Relaxed surfaces of Cd2ZnSSe2 (Imm2)

Miller indices refer to the conventional cell with roughly a = 4.1 Å, b = 12.6 Å, c = 5.9 Å. A slab's termination, or an adsorbate's site, needn't be the most stable one. Unless it was free, the lattice is the bulk crystal's, which may come from another functional.

A (010) slab (4 Cd, 2 S, 4 Se and 2 Zn atoms), relaxed in r2SCAN:
12
Lattice="4.1192 0 0 0 5.902 0 0 0 24.6332" pbc="T T F"
Se 2.06 1.69 6.993
Cd 0 0.339 7.729
Zn 2.06 2.99 9.038
S 0 4.23 9.214
Se 2.06 1.532 11.076
Cd 0 5.772 11.272
Cd 2.06 2.821 13.361
Se 0 4.483 13.557
S 2.06 1.279 15.419
Zn 0 0.039 15.595
Cd 2.06 3.29 16.904
Se 0 4.641 17.64

A (100) slab (10 Cd, 5 S, 10 Se and 5 Zn atoms), relaxed in r2SCAN:
30
Lattice="5.902 0 0 0 12.5511 0 0 0 22.6184" pbc="T T F"
Se 4.568 1.919 6.929
Se 4.568 10.632 6.929
S 4.335 6.276 7.259
Cd 5.592 4.182 7.611
Cd 5.592 8.369 7.611
Zn 5.71 0 7.77
Cd 3.084 1.996 9.11
Cd 3.084 10.555 9.11
Se 1.734 4.277 9.221
Se 1.734 8.274 9.221
S 1.475 0 9.327
Zn 3.195 6.276 9.263
Zn 0.206 0 11.309
Se 4.621 1.969 11.309
Cd 0.108 4.243 11.309
S 4.418 6.276 11.309
Cd 0.108 8.308 11.309
Se 4.621 10.582 11.309
S 1.475 0 13.291
Se 1.734 4.277 13.397
Zn 3.195 6.276 13.355
Se 1.734 8.274 13.397
Cd 3.084 1.996 13.508
Cd 3.084 10.555 13.508
Zn 5.71 0 14.849
Cd 5.592 4.182 15.007
Cd 5.592 8.369 15.007
S 4.335 6.276 15.36
Se 4.568 1.919 15.689
Se 4.568 10.632 15.689

A (132) slab (10 Cd, 5 S, 10 Se and 5 Zn atoms), relaxed in r2SCAN with the first 6 atoms held:
30
Lattice="7.2341 0 0 0.0621 10.1341 0 0 0 22.9597" pbc="T T F"
S 4.923 4.249 11.352
Cd 7.234 10.094 11.382
Cd 2.549 3.337 11.484
Zn 4.836 6.636 11.53
Se 7.142 7.463 11.496
Se 2.472 0.706 11.608
Se 2.32 0.589 7.099
Se 5.067 3.983 7.201
S 0.054 7.807 7.229
Cd 2.719 3.051 7.713
Cd 5.277 6.48 7.757
Zn 0.267 9.966 7.893
Cd 1.167 6.775 9.237
S 6.032 0.942 9.322
Cd 3.695 10.117 9.307
Zn 5.98 3.333 9.374
Se 1.084 4.134 9.409
Se 3.685 7.485 9.54
S 3.709 7.577 13.415
Se 5.875 0.742 13.535
Cd 5.953 3.384 13.568
Zn 3.666 9.941 13.631
Se 1.285 4.091 13.688
Cd 1.293 6.746 13.709
Zn 2.819 2.9 15.104
Cd 5.129 6.506 15.184
Cd 0.441 9.884 15.178
S 2.636 0.688 15.546
Se 4.78 4.026 15.84
Se 0.158 7.458 15.985

A (130) slab (20 Cd, 10 S, 20 Se and 10 Zn atoms), relaxed in r2SCAN:
60
Lattice="5.902 0 0 0 17.6136 0 0 0 29.2007" pbc="T T F"
Cd 0.048 14.828 8.339
Se 4.437 4.442 8.481
Cd 0.127 8.821 8.487
Se 1.74 13.062 8.467
Zn 0.014 2.754 8.653
Se 1.905 7.165 8.671
Se 4.315 16.612 8.704
S 1.5 1.234 8.9
S 4.226 10.264 8.852
Cd 2.978 2.926 10.147
Cd 0.027 11.762 10.083
Cd 2.941 14.82 10.139
Cd 0.051 5.894 10.174
Zn 3.104 8.696 10.236
Zn 0.063 17.589 10.306
Se 1.609 10.178 11.539
Se 4.577 1.473 11.67
S 4.365 7.284 11.679
Se 4.551 13.371 11.674
S 1.328 16.12 11.671
Se 1.623 4.512 11.78
Cd 2.882 17.603 13.044
Cd 5.895 8.766 13.069
Cd 2.95 11.83 13.119
Zn 0.11 14.703 13.129
Zn 3.099 5.915 13.156
Cd 5.897 3.092 13.288
Se 1.634 7.319 14.547
S 1.35 13.242 14.535
Se 4.565 16.147 14.48
Se 1.614 1.603 14.721
S 4.301 4.509 14.665
Se 4.585 10.432 14.654
Cd 2.946 14.659 15.913
Zn 0.148 11.835 16.045
Zn 3.061 3.047 16.072
Cd 5.901 5.92 16.082
Cd 2.944 8.985 16.132
Cd 5.833 0.148 16.157
Se 4.574 13.238 17.42
S 4.279 1.63 17.53
Se 1.6 4.379 17.526
S 1.414 10.467 17.521
Se 1.626 16.277 17.531
Se 4.56 7.573 17.662
Zn 3.014 0.162 18.895
Zn 0.153 9.055 18.965
Cd 3.002 11.856 19.027
Cd 5.892 2.931 19.062
Cd 2.978 5.988 19.118
Cd 0.027 14.825 19.054
S 1.275 7.486 20.349
S 4.451 16.516 20.3
Se 1.364 1.139 20.497
Se 4.856 10.585 20.53
Zn 2.965 14.997 20.548
Se 4.691 4.689 20.733
Cd 3.078 8.93 20.713
Se 1.486 13.308 20.72
Cd 2.999 2.923 20.861
